Relaxed crystal structures

CaGa2WTe6 (P-31m), relaxed in r2SCAN:
{"group": "P-31m", "cell": {"a": 7.07, "c": 7.332}, "sites": [["Ca", "1a", 0, 0, 0], ["Ga", "2d", "1/3", "2/3", 0.5], ["W", "1b", 0, 0, 0.5], ["Te", "6k", 0.327, 0, 0.29]]}

CaGa2WTe6 (P1), relaxed in r2SCAN:
{"group": "P1", "cell": {"a": 6.88, "b": 7.063, "c": 30.906, "alpha": 91.24, "beta": 86.34, "gamma": 60.95}, "sites": [["Ca", "1a", 0, 0.5, 0.0888], ["Ca", "1a", 0.465, 0.4431, 0.2746], ["Ca", "1a", -0.0745, 0.3982, 0.4587], ["Ca", "1a", 0.4284, 0.4828, 0.6418], ["Ga", "1a", 0.3197, -0.0078, 0.0066], ["Ga", "1a", 0.7978, 0.0215, 0.0073], ["Ga", "1a", 0.2774, -0.0417, 0.1905], ["Ga", "1a", 0.7808, -0.043, 0.1908], ["Ga", "1a", 0.254, -0.0892, 0.3746], ["Ga", "1a", 0.7504, -0.0892, 0.3748], ["Ga", "1a", 0.2271, -0.1077, 0.5593], ["Ga", "1a", 0.7256, -0.1058, 0.5592], ["Te", "1a", 0.0365, 0.0162, 0.0722], ["Te", "1a", 0.0641, 0.0317, 0.9437], ["Te", "1a", 0.3801, 0.3367, 0.0086], ["Te", "1a", 0.7387, 0.6784, 0.0007], ["Te", "1a", 0.5052, -0.0332, 0.2566], ["Te", "1a", 0.5505, -0.0452, 0.1267], ["Te", "1a", 0.8595, 0.2907, 0.1963], ["Te", "1a", 0.1971, 0.6243, 0.1861], ["Te", "1a", -0.0187, -0.0819, 0.4405], ["Te", "1a", 0.0232, -0.0939, 0.3108], ["Te", "1a", 0.3322, 0.2446, 0.3804], ["Te", "1a", 0.6693, 0.577, 0.3704], ["Te", "1a", 0.4496, -0.0891, 0.6247], ["Te", "1a", 0.5034, -0.1241, 0.4947], ["Te", "1a", 0.8096, 0.2256, 0.5618], ["Te", "1a", 0.1387, 0.5647, 0.5604], ["W", "1a", 0.0224, 0.1986, 0.7876], ["W", "1a", 0.5243, 0.2026, 0.7869], ["W", "1a", 0.0884, 0.5594, 0.795], ["W", "1a", 0.5956, 0.5589, 0.7938], ["Te", "1a", 0.862, 0.478, 0.8598], ["Te", "1a", 0.3648, 0.4785, 0.8591], ["Te", "1a", 0.2474, 0.2884, 0.7235], ["Te", "1a", 0.7545, 0.278, 0.722], ["Te", "1a", 0.3776, -0.0322, 0.8386], ["Te", "1a", 0.8717, -0.0307, 0.8395], ["Te", "1a", 0.7415, 0.7931, 0.7422], ["Te", "1a", 0.2407, 0.7882, 0.7429]]}

CaGa2Te4 (P-3m1), relaxed in r2SCAN:
{"group": "P-3m1", "cell": {"a": 4.314, "c": 14.634}, "sites": [["Ca", "1a", 0, 0, 0], ["Te", "2d", "1/3", "2/3", 0.1223], ["Ga", "2d", "1/3", "2/3", 0.2942], ["Te", "2d", "2/3", "1/3", 0.3725]]}

CaGa2WTe6 (P1), relaxed in r2SCAN:
{"group": "P1", "cell": {"a": 6.848, "b": 7.045, "c": 60.939, "alpha": 89.26, "beta": 89.7, "gamma": 60.92}, "sites": [["Ca", "1a", 0.039, 0.473, 0.0451], ["Ca", "1a", 0.5795, 0.3666, 0.1387], ["Ca", "1a", 0.122, 0.2735, 0.2314], ["Ca", "1a", 0.6649, 0.1811, 0.324], ["Ca", "1a", 0.2076, 0.0891, 0.4166], ["Ca", "1a", 0.7492, 0.9982, 0.509], ["Ca", "1a", 0.2847, 0.9135, 0.6011], ["Ca", "1a", 0.8487, 0.9365, 0.6922], ["Ga", "1a", 0.3179, 1.0026, 0.0016], ["Ga", "1a", 0.7922, 0.0323, 0.0018], ["Ga", "1a", 0.3501, 0.9109, 0.094], ["Ga", "1a", 0.8544, 0.9093, 0.0941], ["Ga", "1a", 0.3977, 0.8159, 0.1866], ["Ga", "1a", 0.8938, 0.8161, 0.1866], ["Ga", "1a", 0.437, 0.7233, 0.2792], ["Ga", "1a", 0.9408, 0.7232, 0.2792], ["Ga", "1a", 0.4839, 0.6311, 0.3718], ["Ga", "1a", -0.02, 0.6311, 0.3718], ["Ga", "1a", 0.523, 0.5398, 0.4644], ["Ga", "1a", 0.0267, 0.5398, 0.4644], ["Ga", "1a", 0.5699, 0.4513, 0.557], ["Ga", "1a", 0.0664, 0.4509, 0.5571], ["Ga", "1a", 0.6109, 0.3757, 0.6497], ["Ga", "1a", 0.108, 0.3802, 0.6498], ["Te", "1a", 0.0638, 0.9978, 0.0344], ["Te", "1a", 0.0257, 0.0813, 0.9701], ["Te", "1a", 0.3757, 0.3488, 0.0029], ["Te", "1a", 0.7342, 0.6882, -0.0009], ["Te", "1a", 0.6068, 0.8982, 0.1271], ["Te", "1a", 0.5971, 0.9255, 0.0615], ["Te", "1a", 0.9339, 0.2438, 0.096], ["Te", "1a", 0.2696, 0.5763, 0.092], ["Te", "1a", 0.1503, 0.805, 0.2196], ["Te", "1a", 0.1417, 0.8288, 0.154], ["Te", "1a", 0.4777, 0.1504, 0.1887], ["Te", "1a", 0.8127, 0.4817, 0.1847], ["Te", "1a", 0.6934, 0.7124, 0.3122], ["Te", "1a", 0.6849, 0.7359, 0.2466], ["Te", "1a", 0.0208, 0.0577, 0.2813], ["Te", "1a", 0.3559, 0.3889, 0.2774], ["Te", "1a", 0.2364, 0.6203, 0.4048], ["Te", "1a", 0.2279, 0.6436, 0.3392], ["Te", "1a", 0.5638, 0.9656, 0.3739], ["Te", "1a", 0.8989, 0.2967, 0.37], ["Te", "1a", 0.7795, 0.529, 0.4974], ["Te", "1a", 0.7709, 0.552, 0.4318], ["Te", "1a", 0.1067, 0.8744, 0.4665], ["Te", "1a", 0.4419, 0.2052, 0.4626], ["Te", "1a", 0.324, 0.4395, 0.5901], ["Te", "1a", 0.3141, 0.4624, 0.5244], ["Te", "1a", 0.6497, 0.7862, 0.559], ["Te", "1a", -0.0149, 0.116, 0.5553], ["Te", "1a", 0.8609, 0.3723, 0.6828], ["Te", "1a", 0.8587, 0.3833, 0.6169], ["Te", "1a", 0.1934, 0.7118, 0.651], ["Te", "1a", 0.523, 1.046, 0.6502], ["W", "1a", 0.5229, 0.5906, 0.765], ["W", "1a", 0.0516, 0.5891, 0.7654], ["W", "1a", 0.6148, 0.9426, 0.7692], ["W", "1a", 0.1053, 0.9498, 0.768], ["Te", "1a", 0.406, 0.843, 0.8011], ["Te", "1a", 0.9147, 0.8418, 0.8016], ["Te", "1a", 0.7386, 0.6941, 0.7336], ["Te", "1a", 0.2325, 0.698, 0.7313], ["Te", "1a", 0.9094, 0.3421, 0.7909], ["Te", "1a", 0.4151, 0.3354, 0.7924], ["Te", "1a", 0.2381, 0.199, 0.7424], ["Te", "1a", 0.7293, 0.1971, 0.7422], ["W", "1a", 0.9235, 0.3069, 0.8915], ["W", "1a", 0.4225, 0.3101, 0.8909], ["W", "1a", -0.0069, 0.6644, 0.8945], ["W", "1a", 0.497, 0.6644, 0.8945], ["Te", "1a", 0.7938, 0.5637, 0.9277], ["Te", "1a", 0.2947, 0.5621, 0.9274], ["Te", "1a", 0.1226, 0.4096, 0.8583], ["Te", "1a", 0.6254, 0.4098, 0.8582], ["Te", "1a", 0.3003, 0.0559, 0.9173], ["Te", "1a", 0.7963, 0.0561, 0.9173], ["Te", "1a", 0.6196, 0.9179, 0.8681], ["Te", "1a", 0.1197, 0.9174, 0.8684]]}

CaGa2WTe6 (P1), relaxed in r2SCAN:
{"group": "P1", "cell": {"a": 6.836, "b": 13.105, "c": 32.07, "alpha": 95.25, "beta": 86.84, "gamma": 74.84}, "sites": [["Ca", "1a", 0.09, 0.3, 0.0416], ["Ca", "1a", 0.7739, 0.9094, 0.0911], ["Ca", "1a", 0.4327, 0.5457, 0.185], ["Ca", "1a", 0.1047, 0.1562, 0.2674], ["Ca", "1a", 0.7794, 0.7756, 0.3471], ["Ca", "1a", 0.4353, 0.3909, 0.4318], ["Ca", "1a", 0.1149, 1.0143, 0.5004], ["Ca", "1a", 0.8573, 0.5545, 0.606], ["Ga", "1a", 0.246, 0.0168, -0.0162], ["Ga", "1a", 0.7454, 0.0324, -0.0182], ["Ga", "1a", 0.9186, 0.6049, 0.0615], ["Ga", "1a", 0.4162, 0.6064, 0.0573], ["Ga", "1a", 0.5859, 0.2321, 0.1527], ["Ga", "1a", 0.0852, 0.2318, 0.1539], ["Ga", "1a", 0.2646, 0.8464, 0.2281], ["Ga", "1a", 0.7641, 0.8471, 0.2273], ["Ga", "1a", 0.9231, 0.4707, 0.316], ["Ga", "1a", 0.4215, 0.4703, 0.3161], ["Ga", "1a", 0.6038, 0.0814, 0.3904], ["Ga", "1a", 0.105, 0.0818, 0.39], ["Ga", "1a", 0.2474, 0.714, 0.4865], ["Ga", "1a", 0.7366, 0.7132, 0.4891], ["Ga", "1a", -0.0356, 0.2906, 0.5566], ["Ga", "1a", 0.4736, 0.2842, 0.5596], ["Te", "1a", 0.9422, 0.175, 0.9647], ["Te", "1a", 0.6207, 0.734, 0.0287], ["Te", "1a", 0.2711, 0.3718, 0.1279], ["Te", "1a", 0.9552, 0.9829, 0.2015], ["Te", "1a", 0.6106, 0.6068, 0.2891], ["Te", "1a", 0.2925, 0.2191, 0.3643], ["Te", "1a", -0.0649, 0.8366, 0.4538], ["Te", "1a", 0.6374, 0.4393, 0.5408], ["Te", "1a", 0.0465, 0.8776, 0.0022], ["Te", "1a", 0.7157, 0.4776, 0.0936], ["Te", "1a", 0.3988, 0.0947, 0.1794], ["Te", "1a", 0.074, 0.7089, 0.2555], ["Te", "1a", 0.7337, 0.3347, 0.3439], ["Te", "1a", 0.4179, 0.9408, 0.4164], ["Te", "1a", 0.0537, 0.5818, 0.5182], ["Te", "1a", 0.7983, 0.141, 0.5779], ["Te", "1a", 0.4487, 0.087, 0.0448], ["Te", "1a", 0.1143, 0.6987, 0.1163], ["Te", "1a", 0.774, 0.3217, 0.2102], ["Te", "1a", 0.4589, 0.9309, 0.2859], ["Te", "1a", 0.1137, 0.557, 0.3744], ["Te", "1a", 0.7956, 0.1698, 0.4473], ["Te", "1a", 0.4204, 0.8145, 0.5427], ["Te", "1a", 0.17, 0.3442, 0.6184], ["Te", "1a", 0.5385, 0.9686, 0.924], ["Te", "1a", 0.2225, 0.5027, 0.0065], ["Te", "1a", 0.8947, 0.1452, 0.0969], ["Te", "1a", 0.5706, 0.7621, 0.1708], ["Te", "1a", 0.2293, 0.3856, 0.2594], ["Te", "1a", 0.9115, 0.9962, 0.334], ["Te", "1a", 0.5575, 0.6175, 0.4323], ["Te", "1a", 0.2686, 0.2304, 0.497], ["W", "1a", 0.0108, 0.0803, 0.7668], ["W", "1a", 0.5094, 0.0795, 0.7675], ["W", "1a", 0.2624, 0.5789, 0.7653], ["W", "1a", 0.7601, 0.5794, 0.7657], ["W", "1a", 0.1695, 0.2599, 0.7727], ["W", "1a", 0.6678, 0.2591, 0.7734], ["W", "1a", 0.4202, 0.7598, 0.7717], ["W", "1a", 0.9177, 0.7603, 0.772], ["Te", "1a", 0.4172, 0.2279, 0.8361], ["Te", "1a", 0.9192, 0.2283, 0.8357], ["Te", "1a", 0.1703, 0.726, 0.8341], ["Te", "1a", 0.6699, 0.7254, 0.8345], ["Te", "1a", 0.2615, 0.1112, 0.7043], ["Te", "1a", 0.7592, 0.1116, 0.7048], ["Te", "1a", 0.0084, 0.6144, 0.7034], ["Te", "1a", 0.5125, 0.6122, 0.7027], ["Te", "1a", 0.054, 0.4685, 0.8155], ["Te", "1a", 0.5526, 0.4689, 0.816], ["Te", "1a", 0.3021, 0.9673, 0.8165], ["Te", "1a", 0.8055, 0.9678, 0.8164], ["Te", "1a", 0.3787, 0.3701, 0.7234], ["Te", "1a", 0.8734, 0.3704, 0.7237], ["Te", "1a", 0.1252, 0.8727, 0.7228], ["Te", "1a", 0.625, 0.8731, 0.7231]]}

CaGa2WTe6 (P-1), relaxed in r2SCAN:
{"group": "P-1", "cell": {"a": 6.989, "b": 12.62, "c": 30.238, "alpha": 94.45, "beta": 83.42, "gamma": 90}, "sites": [["Ca", "2i", 0.2254, 0.0108, 0.0478], ["Ca", "2i", 0.7271, 0.257, 0.0462], ["Ca", "2i", 0.2275, 0.5101, 0.0483], ["Ca", "2i", 0.7263, 0.7577, 0.0502], ["Te", "2i", 0.7247, 0.0085, 0.0556], ["Te", "2i", 0.2272, 0.2625, 0.0534], ["Te", "2i", 0.7209, 0.508, 0.0559], ["Te", "2i", 0.218, 0.7623, 0.0578], ["Te", "2i", 0.206, 0.0759, 0.158], ["Te", "2i", 0.7059, 0.2387, 0.1574], ["Te", "2i", 0.1832, 0.43, 0.1789], ["Te", "2i", 0.7091, 0.5848, 0.1861], ["Te", "2i", 0.2087, 0.7415, 0.1869], ["Te", "2i", 0.6827, 0.8933, 0.18], ["Te", "2i", 0.4667, 0.0984, 0.2849], ["Te", "2i", -0.0335, 0.2651, 0.2843], ["Te", "2i", 0.4863, 0.4183, 0.2907], ["Te", "2i", -0.0396, 0.6081, 0.316], ["Te", "2i", 0.4611, 0.7655, 0.3164], ["Te", "2i", -0.0138, 0.9473, 0.2917], ["Ga", "2i", 0.5364, 0.4087, 0.2008], ["Ga", "2i", 0.1519, 0.7573, 0.2725], ["Ga", "2i", 0.6523, 0.6012, 0.2718], ["Ga", "2i", 0.0359, 0.9229, 0.2018], ["Ga", "2i", 0.6325, 0.9141, 0.2706], ["Ga", "2i", 0.5228, 0.0834, 0.1994], ["Ga", "2i", 1.0224, 0.2476, 0.1989], ["Ga", "2i", 0.1329, 0.4438, 0.2697], ["W", "2i", 0.8765, 0.9104, 0.4968], ["W", "2i", 0.3767, 0.9102, 0.4966], ["W", "2i", 0.8767, 0.4104, 0.4964], ["W", "2i", 0.3768, 0.4104, 0.4963], ["Te", "2i", 0.8408, 0.0535, 0.5693], ["Te", "2i", 0.3405, 0.0531, 0.5692], ["Te", "2i", 0.8406, 0.5528, 0.5694], ["Te", "2i", 0.3405, 0.5526, 0.5694], ["Te", "2i", 0.1007, 0.7957, 0.5493], ["Te", "2i", 0.6003, 0.7958, 0.5494], ["Te", "2i", 0.1012, 0.295, 0.5482], ["Te", "2i", 0.6008, 0.2959, 0.5485]]}

Ga2Te3 (P21/c), relaxed in r2SCAN:
{"group": "P2_1/a", "cell": {"a": 7.229, "b": 12.982, "c": 7.387, "beta": 90.42}, "sites": [["Te", "4e", 0.838, 0.6767, 0.7058], ["Te", "4e", 0.8233, 0.006, 0.7742], ["Te", "4e", 0.3349, 0.1567, 0.7764], ["Ga", "4e", 0.1802, 0.9835, 0.8603], ["Ga", "4e", 0.1668, 0.6707, 0.877]]}

CaGa2WTe6 (P-1), relaxed in r2SCAN:
{"group": "P-1", "cell": {"a": 6.701, "b": 6.351, "c": 64.065, "alpha": 87.99, "beta": 89.7, "gamma": 90.13}, "sites": [["Ca", "2i", 0.2479, -0.0109, 0.0256], ["Ca", "2i", 0.7496, 0.4927, 0.0256], ["Ca", "2i", 0.7429, -0.0202, 0.0729], ["Ca", "2i", 0.2498, 0.4684, 0.0729], ["Te", "2i", 0.7481, -0.007, 0.0241], ["Te", "2i", 0.2495, 0.4898, 0.0241], ["Te", "2i", 0.2433, -0.0314, 0.0752], ["Te", "2i", 0.7492, 0.4779, 0.0752], ["Te", "2i", 0.7276, -0.0542, 0.1241], ["Te", "2i", 0.2618, 0.4653, 0.1241], ["Te", "2i", 0.2256, -0.0493, 0.1651], ["Te", "2i", 0.7592, 0.4314, 0.1651], ["Te", "2i", 0.7584, -0.0502, 0.2136], ["Te", "2i", 0.2216, 0.3982, 0.2136], ["Te", "2i", 0.2199, 0.8818, 0.259], ["Te", "2i", 0.7556, 0.4341, 0.259], ["Te", "2i", 0.7538, 0.8839, 0.3074], ["Te", "2i", 0.2172, 0.3978, 0.3073], ["Te", "2i", 0.2537, 0.8674, 0.3501], ["Te", "2i", 0.713, 0.3838, 0.3501], ["Ga", "2i", -0.0061, 0.201, 0.1373], ["Ga", "2i", 0.4936, 0.1983, 0.1441], ["Ga", "2i", -0.0086, 0.1833, 0.1873], ["Ga", "2i", -0.0114, 0.1645, 0.2404], ["Ga", "2i", -0.0109, 0.6674, 0.2323], ["Ga", "2i", -0.0136, 0.6486, 0.2853], ["Ga", "2i", -0.0159, 0.6307, 0.3351], ["Ga", "2i", 0.4846, 0.6333, 0.3279], ["W", "2i", 0.2524, -0.032, 0.4387], ["W", "2i", 0.7524, -0.0316, 0.4387], ["W", "2i", 0.0023, 0.3249, 0.4415], ["W", "2i", 0.5022, 0.325, 0.4414], ["Te", "2i", 0.2504, 0.2133, 0.4728], ["Te", "2i", 0.7503, 0.2138, 0.4728], ["Te", "2i", 0.0041, 0.0801, 0.4073], ["Te", "2i", 0.5042, 0.0796, 0.4073], ["Te", "2i", 0.0012, 0.7059, 0.4635], ["Te", "2i", 0.5008, 0.7059, 0.4635], ["Te", "2i", 0.2536, 0.5864, 0.4165], ["Te", "2i", 0.7538, 0.5875, 0.4167]]}

CaGa2WTe6 (P-1), relaxed in r2SCAN:
{"group": "P-1", "cell": {"a": 7.011, "b": 12.621, "c": 29.505, "alpha": 92.71, "beta": 88.15, "gamma": 90.01}, "sites": [["Ca", "2i", 0.2596, 0.0146, 0.05], ["Ca", "2i", 0.7697, 0.2482, 0.0436], ["Ca", "2i", 0.2505, 0.512, 0.0555], ["Ca", "2i", 0.7553, 0.7618, 0.062], ["Te", "2i", 0.7409, 0.0073, 0.0548], ["Te", "2i", 0.2454, 0.2665, 0.0435], ["Te", "2i", 0.7292, 0.503, 0.0588], ["Te", "2i", 0.2324, 0.7603, 0.0608], ["Te", "2i", 0.323, 0.1208, 0.1577], ["Te", "2i", 0.8166, 0.2767, 0.1533], ["Te", "2i", 0.2984, 0.4782, 0.1681], ["Te", "2i", 0.8419, 0.6418, 0.1759], ["Te", "2i", 0.3302, 0.795, 0.1871], ["Te", "2i", 0.8037, 0.9459, 0.184], ["Te", "2i", 0.627, 0.1394, 0.2912], ["Te", "2i", 0.1361, 0.307, 0.2791], ["Te", "2i", 0.6612, 0.4522, 0.2848], ["Te", "2i", 0.1285, 0.6374, 0.3085], ["Te", "2i", 0.6407, 0.7909, 0.3148], ["Te", "2i", 0.1507, -0.0138, 0.297], ["Ga", "2i", 0.6694, 0.4711, 0.15], ["Ga", "2i", 0.3107, 0.7987, 0.2741], ["Ga", "2i", 0.8032, 0.6312, 0.2639], ["Ga", "2i", 0.1625, -0.0265, 0.2063], ["Ga", "2i", 0.7882, 0.9557, 0.2758], ["Ga", "2i", 0.6447, 0.1328, 0.2046], ["Ga", "2i", 0.1526, 0.2944, 0.1929], ["Ga", "2i", 0.3168, 0.4816, 0.2647], ["W", "2i", 0.1256, 0.9106, 0.4967], ["W", "2i", 0.6254, 0.9103, 0.4966], ["W", "2i", 0.1253, 0.4108, 0.4964], ["W", "2i", 0.6255, 0.4108, 0.4962], ["Te", "2i", 0.1154, 0.0484, 0.5702], ["Te", "2i", 0.6155, 0.0481, 0.5702], ["Te", "2i", 0.1152, 0.5477, 0.5706], ["Te", "2i", 0.6159, 0.5475, 0.5705], ["Te", "2i", 0.3683, 0.7922, 0.5501], ["Te", "2i", 0.8681, 0.7921, 0.55], ["Te", "2i", 0.3685, 0.2925, 0.5492], ["Te", "2i", 0.8679, 0.2918, 0.549]]}

CaGa2WTe6 (P1), relaxed in r2SCAN:
{"group": "P1", "cell": {"a": 6.988, "b": 12.614, "c": 30.01, "alpha": 93.27, "beta": 87.79, "gamma": 90}, "sites": [["Ca", "1a", 0.25, 0, 0.049], ["Ca", "1a", 0.7504, 0.2466, 0.0482], ["Ca", "1a", 0.2514, 0.4999, 0.0516], ["Ca", "1a", 0.752, 0.7474, 0.0505], ["Ca", "1a", 0.7645, -0.0162, 0.953], ["Ca", "1a", 0.2648, 0.2376, 0.9526], ["Ca", "1a", 0.7636, 0.4845, 0.9551], ["Ca", "1a", 0.2641, 0.7372, 0.9547], ["Te", "1a", 0.7498, -0.0026, 0.0562], ["Te", "1a", 0.2497, 0.2513, 0.0559], ["Te", "1a", 0.7442, 0.4979, 0.0588], ["Te", "1a", 0.2441, 0.7515, 0.0585], ["Te", "1a", 0.269, -0.0148, 0.9455], ["Te", "1a", 0.7692, 0.2333, 0.9442], ["Te", "1a", 0.2671, 0.4865, 0.9478], ["Te", "1a", 0.7673, 0.7325, 0.9464], ["Te", "1a", 0.2649, 0.0574, 0.1595], ["Te", "1a", 0.7647, 0.2211, 0.1592], ["Te", "1a", 0.2493, 0.4114, 0.1811], ["Te", "1a", 0.7492, 0.8733, 0.1813], ["Te", "1a", 0.7784, 0.5651, 0.1883], ["Te", "1a", 0.2783, 0.7217, 0.1885], ["Te", "1a", 0.5711, 0.7392, 0.3184], ["Te", "1a", 0.071, 0.5826, 0.3184], ["Te", "1a", 0.588, 0.3939, 0.2929], ["Te", "1a", 0.088, 0.9212, 0.2932], ["Te", "1a", 0.067, 0.2404, 0.2858], ["Te", "1a", 0.5672, 0.073, 0.286], ["Ga", "1a", 0.6095, 0.3887, 0.2031], ["Ga", "1a", 0.1092, 0.9021, 0.2034], ["Ga", "1a", 0.5963, 0.0626, 0.2006], ["Ga", "1a", 0.0959, 0.2275, 0.2004], ["Ga", "1a", 0.2277, 0.4206, 0.2719], ["Ga", "1a", 0.7277, 0.8889, 0.2721], ["Ga", "1a", 0.2489, 0.7323, 0.2742], ["Ga", "1a", 0.7489, 0.5778, 0.274], ["Te", "1a", 0.2611, 0.0981, 0.4139], ["Te", "1a", 0.761, 0.2496, 0.4139], ["Te", "1a", 0.2392, 0.4411, 0.4366], ["Te", "1a", 0.7392, 0.9129, 0.4368], ["Te", "1a", 0.7632, 0.5939, 0.4399], ["Te", "1a", 0.2635, 0.7612, 0.44], ["Te", "1a", 0.5633, 0.7715, 0.5693], ["Te", "1a", 0.0631, 0.6184, 0.5693], ["Te", "1a", 0.5851, 0.426, 0.5468], ["Te", "1a", 0.0853, 0.9581, 0.547], ["Te", "1a", 0.0584, 0.2748, 0.5441], ["Te", "1a", 0.5584, 0.1087, 0.5442], ["Ga", "1a", 0.6004, 0.416, 0.4565], ["Ga", "1a", 0.1004, 0.9435, 0.4567], ["Ga", "1a", 0.5822, 0.1011, 0.4585], ["Ga", "1a", 0.0823, 0.2589, 0.4584], ["Ga", "1a", 0.224, 0.4516, 0.5268], ["Ga", "1a", 0.724, 0.9272, 0.5271], ["Ga", "1a", 0.2397, 0.7692, 0.5256], ["Ga", "1a", 0.7399, 0.609, 0.5255], ["W", "1a", 0.0508, 0.9063, 0.7507], ["W", "1a", 0.5519, 0.906, 0.7506], ["W", "1a", 0.0508, 0.4061, 0.7507], ["W", "1a", 0.5519, 0.4061, 0.7506], ["W", "1a", 0.3003, 1.0851, 0.7576], ["W", "1a", 0.8002, 1.0854, 0.7569], ["W", "1a", 0.3002, 0.5849, 0.758], ["W", "1a", 0.8003, 0.5851, 0.7574], ["Te", "1a", 0.0374, 1.0458, 0.8232], ["Te", "1a", 0.5412, 1.0455, 0.8232], ["Te", "1a", 0.0376, 0.545, 0.8236], ["Te", "1a", 0.541, 0.5448, 0.8235], ["Te", "1a", 0.3121, 0.9463, 0.6849], ["Te", "1a", 0.8124, 0.9455, 0.6845], ["Te", "1a", 0.3121, 0.4464, 0.685], ["Te", "1a", 0.8124, 0.4458, 0.6846], ["Te", "1a", 0.2928, 0.7887, 0.8034], ["Te", "1a", 0.7925, 0.7891, 0.8031], ["Te", "1a", 0.2927, 0.2884, 0.8032], ["Te", "1a", 0.7926, 0.2887, 0.8027], ["Te", "1a", 0.0595, 0.2026, 0.7048], ["Te", "1a", 0.5583, 0.2025, 0.7047], ["Te", "1a", 0.0595, 0.7029, 0.7058], ["Te", "1a", 0.5585, 0.702, 0.7054]]}

CaGa2WTe6 (P-1), relaxed in r2SCAN:
{"group": "P-1", "cell": {"a": 7.059, "b": 7.251, "c": 29.506, "alpha": 91.62, "beta": 92.28, "gamma": 118.88}, "sites": [["Ca", "2i", 0.1206, 0.167, 0.3961], ["Ca", "2i", 0.2286, 0.6435, 0.2746], ["Ga", "2i", 0.1194, 0.4492, 0.5431], ["Ga", "2i", 0.1955, 0.0439, 0.7655], ["Ga", "2i", 0.3153, 0.3467, 0.6415], ["Ga", "2i", 0.4782, 0.3053, 0.225], ["W", "2i", 0.0373, 0.8233, 0.0036], ["W", "2i", 0.4632, 0.1771, 0.9965], ["Te", "2i", 0.0782, 0.7037, 0.3784], ["Te", "2i", 0.1455, 0.0628, 0.9298], ["Te", "2i", 0.1403, 0.934, 0.2065], ["Te", "2i", 0.1476, 0.5612, 0.9506], ["Te", "2i", 0.1635, 0.6912, 0.7933], ["Te", "2i", 0.1515, 0.8123, 0.5226], ["Te", "2i", 0.2861, 0.0102, 0.678], ["Te", "2i", 0.3549, 0.937, 0.0702], ["Te", "2i", 0.3516, 0.438, 0.0492], ["Te", "2i", 0.3963, 0.3251, 0.312], ["Te", "2i", 0.4705, 0.4188, 0.56], ["Te", "2i", 0.4785, 0.632, 0.1894]]}
